Relaxed structures: Pnma Mg2SiO4(010) on Pnma SrCaSn(100)

2 cells of Mg2SiO4(010) on 2 of SrCaSn(100), with [001] along [001]; the film is strained by +1.7% and +1.4% in the plane and −0.7% along its normal. The learned potential PET-MAD placed the film on the substrate, for up to three pairs of terminations. DFT then relaxed up to 6 Å on each side of the interface, with the rest of the substrate held and the rest of the film rigid, and the same atoms of each slab alone.

The interface (24 Ca, 56 Mg, 112 O, 28 Si, 24 Sn and 24 Sr atoms), relaxed in r2SCAN+rVV10:
268
Lattice="0 9.6068 0 -10.2823 0 0 0 0 60.48" pbc="T T F"
Sr -8.998 7.885 7.235
Sr -3.857 7.885 7.235
Ca -9.001 3.959 7.87
Ca -3.86 3.959 7.87
Sn -6.426 5.95 8.489
Sn -1.285 5.95 8.489
Sn -8.998 1.097 9.081
Sn -3.856 1.097 9.081
Ca -6.425 9.056 9.726
Ca -1.284 9.056 9.726
Sr -6.425 3.086 10.695
Sr -1.284 3.086 10.695
Sr -8.994 6.578 11.125
Sr -3.853 6.578 11.125
Ca -8.998 0.694 12.235
Ca -3.857 0.694 12.235
Sn -6.426 8.554 12.936
Sn -1.285 8.554 12.936
Sn -8.997 3.751 13.169
Sn -3.856 3.751 13.169
Ca -6.426 5.484 13.902
Ca -1.285 5.484 13.902
Sr -6.426 1.752 14.975
Sr -1.285 1.752 14.975
Sr -8.997 7.855 15.339
Sr -3.856 7.855 15.339
Ca -8.997 4.123 16.412
Ca -3.856 4.123 16.412
Sn -6.426 5.856 17.145
Sn -1.285 5.856 17.145
Sn -8.997 1.053 17.378
Sn -3.856 1.053 17.378
Ca -6.426 8.927 18.111
Ca -1.285 8.927 18.111
Sr -6.426 3.052 19.184
Sr -1.285 3.052 19.184
Sr -8.997 6.555 19.547
Sr -3.856 6.555 19.547
Ca -8.997 0.68 20.62
Ca -3.856 0.68 20.62
Sn -6.426 8.554 21.353
Sn -1.285 8.554 21.353
Sn -8.997 3.751 21.587
Sn -3.856 3.751 21.587
Ca -6.426 5.484 22.32
Ca -1.285 5.484 22.32
Sr -6.426 1.752 23.392
Sr -1.285 1.752 23.392
Sr -8.997 7.855 23.756
Sr -3.856 7.855 23.756
Ca -8.997 4.123 24.829
Ca -3.856 4.123 24.829
Sn -6.426 5.856 25.562
Sn -1.285 5.856 25.562
Sn -8.997 1.053 25.795
Sn -3.856 1.053 25.795
Ca -1.273 8.922 26.526
Ca -6.468 8.872 26.569
Sr -6.335 3.097 27.551
Sr -1.268 3.113 27.672
Sr -3.736 6.452 27.956
Sr -9.067 6.517 28.197
Ca -9.034 0.696 28.876
Ca -3.893 0.527 29.01
Sn -3.75 3.666 29.828
Sn -6.684 8.475 29.824
Sn -8.791 3.653 29.897
Sn -1.245 8.591 29.858
Ca -5.925 5.581 30.923
Sr -6.342 1.683 31.402
Ca -1.808 5.965 31.568
Sr -1.818 1.755 31.771
Mg -9.235 8.947 31.805
Mg -8.768 4.599 32.366
O -4.792 0.851 32.94
O -9.944 1.056 32.858
O -4.981 5.525 32.913
O -10.134 5.953 32.943
O -7.485 1.387 33.912
O -2.436 5.467 33.869
O -7.67 5.976 33.857
O -9.169 8.284 33.923
Si -3.912 0.09 34.047
O -2.36 0.693 34.016
Si -9.052 1.849 33.977
O -9.228 3.483 34.016
Si -3.986 4.877 34.014
Si -9.15 6.67 34.049
O -4 8.097 34.113
O -3.982 3.28 34.168
Mg -5.707 6.93 34.189
Mg -0.591 9.468 34.349
Mg -5.615 2.103 34.405
Mg -0.672 4.71 34.423
O -9.627 1.126 35.369
O -4.527 5.657 35.398
O -9.693 5.958 35.441
Mg -2.946 6.981 35.411
Mg -7.991 9.422 35.397
O -4.489 0.817 35.46
Mg -2.902 2.155 35.465
Mg -8.043 4.601 35.463
O -6.44 8.056 35.703
O -6.413 3.305 35.761
O -1.276 3.455 35.771
O -1.257 8.262 35.758
O -7.113 0.921 36.968
O -1.954 1.018 37.002
Mg -0.071 2.141 37.032
Si -7.135 2.542 37.028
O -8.627 3.261 37.004
Mg -5.209 4.615 37.012
O -7.141 5.727 36.982
O -1.977 5.821 36.975
Si -7.143 7.348 37.014
O -8.625 8.084 36.992
O -3.474 8.286 37.037
Si -1.991 9.004 37.034
Mg -5.201 9.392 37.037
O -3.487 3.488 37.051
Si -2.005 4.203 37.05
Mg -0.087 6.976 37.072
O -6.417 3.232 38.325
O -1.259 3.493 38.319
O -6.417 8.036 38.325
O -1.259 8.296 38.319
Mg -2.936 2.168 38.502
Mg -8.081 4.569 38.502
Mg -2.936 6.971 38.502
Mg -8.081 9.372 38.502
O -4.619 0.84 38.684
O -9.744 1.1 38.678
O -4.619 5.644 38.684
O -9.744 5.903 38.678
Si -3.908 0.115 39.976
O -2.405 0.813 39.976
O -7.539 1.099 39.976
Si -9.04 1.818 39.976
Mg -5.781 2.193 39.975
O -3.869 3.298 39.976
O -9.037 3.438 39.976
Mg -0.642 4.537 39.975
Si -3.908 4.918 39.976
O -2.405 5.617 39.976
O -7.539 5.902 39.976
Si -9.04 6.622 39.976
Mg -5.781 6.997 39.975
O -3.869 8.101 39.976
O -9.037 8.241 39.976
Mg -0.642 9.341 39.975
O -4.617 0.841 41.269
O -9.743 1.1 41.275
O -4.617 5.644 41.269
O -9.743 5.903 41.275
Mg -8.079 4.57 41.45
Mg -8.079 9.373 41.45
Mg -2.938 2.167 41.451
Mg -2.938 6.97 41.451
O -6.417 3.232 41.626
O -1.26 3.493 41.631
O -6.417 8.036 41.626
O -1.26 8.297 41.631
O -7.124 0.895 42.924
O -2.009 1.036 42.925
Mg -0.096 2.143 42.925
Si -7.121 2.515 42.924
O -8.621 3.234 42.924
O -3.473 3.521 42.925
Si -1.97 4.219 42.924
Mg -5.238 4.599 42.925
O -7.124 5.698 42.924
O -2.009 5.839 42.925
Mg -0.096 6.946 42.925
Si -7.121 7.318 42.924
O -8.621 8.037 42.924
O -3.473 8.325 42.925
Si -1.97 9.023 42.924
Mg -5.238 9.403 42.925
O -6.417 3.232 44.222
O -1.259 3.493 44.216
O -6.417 8.036 44.222
O -1.259 8.296 44.216
Mg -2.936 2.168 44.399
Mg -8.081 4.569 44.398
Mg -2.936 6.971 44.399
Mg -8.081 9.372 44.398
O -4.619 0.84 44.58
O -9.744 1.1 44.574
O -4.619 5.644 44.58
O -9.744 5.903 44.574
Si -3.908 0.115 45.873
O -2.405 0.813 45.873
O -7.539 1.099 45.873
Si -9.04 1.818 45.873
Mg -5.781 2.193 45.872
O -3.869 3.298 45.873
O -9.037 3.438 45.873
Mg -0.642 4.537 45.872
Si -3.908 4.918 45.873
O -2.405 5.617 45.873
O -7.539 5.902 45.873
Si -9.04 6.622 45.873
Mg -5.781 6.997 45.872
O -3.869 8.101 45.873
O -9.037 8.241 45.873
Mg -0.642 9.341 45.872
O -4.617 0.841 47.166
O -9.743 1.1 47.172
O -4.617 5.644 47.166
O -9.743 5.903 47.172
Mg -2.938 2.167 47.348
Mg -8.079 4.57 47.346
Mg -2.938 6.97 47.348
Mg -8.079 9.373 47.346
O -6.417 3.232 47.522
O -1.26 3.493 47.528
O -6.417 8.036 47.522
O -1.26 8.297 47.528
O -7.176 0.918 48.783
Mg -0.112 2.146 48.849
Si -7.139 2.534 48.806
O -8.642 3.245 48.836
O -3.449 3.457 48.832
Si -1.977 4.188 48.846
Mg -5.181 4.553 48.821
O -7.176 5.722 48.783
Mg -0.112 6.949 48.849
Si -7.139 7.337 48.806
O -8.642 8.048 48.836
O -3.449 8.261 48.832
Si -1.977 8.991 48.846
Mg -5.181 9.356 48.821
O -1.947 1.009 48.877
O -1.947 5.813 48.877
O -6.395 3.306 50.042
O -6.395 8.109 50.042
O -1.217 3.491 50.136
O -1.217 8.295 50.136
Mg -8.108 4.629 50.259
Mg -8.108 9.432 50.259
O -4.5 0.742 50.427
O -4.5 5.546 50.427
Mg -2.868 2.05 50.503
Mg -2.868 6.853 50.503
O -9.83 1.234 50.669
O -9.83 6.037 50.669
Mg -5.627 2.051 51.403
Mg -5.627 6.854 51.403
O -7.434 1.314 51.484
O -7.434 6.117 51.484
O -4.022 3.132 51.723
Mg -0.673 4.695 51.675
O -4.022 7.935 51.723
Mg -0.673 9.498 51.675
Si -8.914 1.939 51.873
O -8.857 3.576 51.888
Si -4.068 4.732 51.853
Si -8.914 6.743 51.873
O -8.857 8.379 51.888
Si -4.068 9.535 51.853
O -2.535 0.536 51.999
O -2.535 5.339 51.999
O -5.359 0.351 52.812
O -5.359 5.154 52.812
Mg -7.421 0.122 53.025
Mg -7.421 4.925 53.025
O -9.183 1.166 53.255
O -9.183 5.97 53.255

The strained slab of Pnma Mg2SiO4(010) alone (56 Mg, 112 O and 28 Si atoms), relaxed in r2SCAN+rVV10:
196
Lattice="0 9.6068 0 -10.2823 0 0 0 0 34.56" pbc="T T F"
O -8.581 1.382 6.77
Mg -6.869 0.487 7.006
O -5.012 0.567 7.409
Mg -7.23 4.755 7.415
O -9.841 5.853 7.396
O -5.31 5.151 7.568
Si -8.614 1.893 8.306
O -2.39 0.537 8.412
O -8.396 3.51 8.404
O -2.578 5.451 8.433
Si -3.929 9.585 8.501
Si -4.055 4.77 8.577
O -7.533 6.212 8.617
Si -9.126 6.679 8.561
O -4.052 7.985 8.618
O -9.186 8.297 8.594
O -3.944 3.174 8.696
Mg -0.754 4.838 8.683
O -7.227 1.12 8.825
Mg -0.612 9.387 8.775
Mg -5.671 6.877 8.921
Mg -5.514 2.078 9.046
O -9.71 1.289 9.388
O -4.412 0.738 9.933
Mg -2.762 2.067 9.864
O -9.723 5.902 9.927
Mg -2.929 6.904 9.912
O -4.564 5.585 9.967
Mg -8.071 9.347 9.997
Mg -8.1 4.62 10.103
O -1.195 3.508 10.23
O -6.352 3.283 10.348
O -6.406 8.081 10.311
O -1.235 8.238 10.271
O -1.877 0.999 11.474
Mg -0.075 2.172 11.529
O -8.621 3.228 11.525
O -3.434 3.447 11.54
Si -1.965 4.188 11.533
O -7.156 5.717 11.55
O -1.975 5.811 11.511
O -8.633 8.059 11.547
Si -1.965 8.98 11.543
Mg -5.182 9.365 11.546
O -7.161 0.901 11.558
Si -7.121 2.517 11.573
Mg -5.175 4.551 11.581
Mg -0.093 6.928 11.571
Si -7.14 7.336 11.575
O -3.453 8.275 11.557
O -1.246 3.487 12.849
O -1.246 8.291 12.849
O -6.404 3.227 12.855
O -6.404 8.03 12.855
Mg -2.923 2.162 13.032
Mg -8.068 4.564 13.031
Mg -2.923 6.966 13.032
Mg -8.068 9.367 13.031
O -4.606 0.835 13.214
O -9.732 1.095 13.207
O -4.606 5.638 13.214
O -9.732 5.898 13.207
Si -3.895 0.109 14.506
O -2.392 0.808 14.506
O -7.527 1.094 14.506
Si -9.028 1.813 14.506
Mg -5.768 2.188 14.505
O -3.857 3.292 14.506
O -9.025 3.433 14.506
Mg -0.629 4.532 14.505
Si -3.895 4.913 14.506
O -2.392 5.611 14.506
O -7.527 5.897 14.506
Si -9.028 6.616 14.506
Mg -5.768 6.991 14.505
O -3.857 8.096 14.506
O -9.025 8.236 14.506
Mg -0.629 9.335 14.505
O -4.604 0.835 15.799
O -9.731 1.095 15.805
O -4.604 5.639 15.799
O -9.731 5.898 15.805
Mg -2.926 2.162 15.981
Mg -8.067 4.564 15.98
Mg -2.926 6.965 15.981
Mg -8.067 9.368 15.98
O -6.404 3.227 16.155
O -1.248 3.488 16.161
O -6.404 8.031 16.155
O -1.248 8.291 16.161
O -7.111 0.889 17.454
O -1.996 1.031 17.454
Mg -0.084 2.137 17.455
Si -7.109 2.51 17.454
O -8.609 3.228 17.454
O -3.46 3.516 17.455
Si -1.958 4.214 17.454
Mg -5.225 4.594 17.455
O -7.111 5.693 17.454
O -1.996 5.834 17.454
Mg -0.084 6.941 17.455
Si -7.109 7.313 17.454
O -8.609 8.032 17.454
O -3.46 8.319 17.455
Si -1.958 9.018 17.454
Mg -5.225 9.398 17.455
O -1.246 3.487 18.746
O -1.246 8.291 18.746
O -6.404 3.227 18.752
O -6.404 8.03 18.752
Mg -2.923 2.162 18.929
Mg -8.068 4.564 18.928
Mg -2.923 6.966 18.929
Mg -8.068 9.367 18.928
O -4.606 0.835 19.11
O -9.732 1.095 19.104
O -4.606 5.638 19.11
O -9.732 5.898 19.104
Si -3.895 0.109 20.403
O -2.392 0.808 20.403
O -7.527 1.094 20.403
Si -9.028 1.813 20.402
Mg -5.768 2.188 20.402
O -3.857 3.292 20.403
O -9.025 3.433 20.403
Mg -0.629 4.532 20.402
Si -3.895 4.913 20.403
O -2.392 5.611 20.403
O -7.527 5.897 20.403
Si -9.028 6.616 20.402
Mg -5.768 6.991 20.402
O -3.857 8.096 20.403
O -9.025 8.236 20.403
Mg -0.629 9.335 20.402
O -4.604 0.835 21.696
O -9.731 1.095 21.702
O -4.604 5.639 21.696
O -9.731 5.898 21.702
Mg -2.926 2.162 21.878
Mg -8.067 4.564 21.876
Mg -2.926 6.965 21.878
Mg -8.067 9.368 21.876
O -6.404 3.227 22.052
O -1.248 3.488 22.058
O -6.404 8.031 22.052
O -1.248 8.291 22.058
O -7.164 0.913 23.313
Si -7.127 2.528 23.336
O -7.164 5.716 23.313
Si -7.127 7.332 23.336
O -1.934 1.004 23.407
Mg -0.1 2.14 23.379
O -8.629 3.239 23.366
O -3.437 3.452 23.362
Si -1.965 4.183 23.376
Mg -5.169 4.547 23.351
O -1.934 5.807 23.407
Mg -0.1 6.944 23.379
O -8.629 8.043 23.366
O -3.437 8.256 23.362
Si -1.965 8.986 23.376
Mg -5.169 9.351 23.351
O -6.382 3.301 24.572
O -6.382 8.104 24.572
O -1.204 3.486 24.666
O -1.204 8.29 24.666
Mg -8.096 4.624 24.789
Mg -8.096 9.427 24.789
O -4.488 0.737 24.957
Mg -2.855 2.044 25.033
O -4.488 5.54 24.957
Mg -2.855 6.848 25.033
O -9.818 1.229 25.199
O -9.818 6.032 25.199
Mg -5.614 2.046 25.933
Mg -5.614 6.849 25.933
O -7.421 1.308 26.014
O -7.421 6.112 26.014
Mg -0.661 4.689 26.205
Mg -0.661 9.493 26.205
O -4.01 3.127 26.253
O -4.01 7.93 26.253
Si -8.901 1.934 26.403
O -8.845 3.57 26.418
Si -4.056 4.727 26.383
Si -8.901 6.737 26.403
O -8.845 8.374 26.418
Si -4.056 9.53 26.383
O -2.522 0.53 26.529
O -2.522 5.334 26.529
O -5.347 0.345 27.342
O -5.347 5.149 27.342
Mg -7.409 0.117 27.555
Mg -7.409 4.92 27.555
O -9.171 1.161 27.785
O -9.171 5.965 27.785
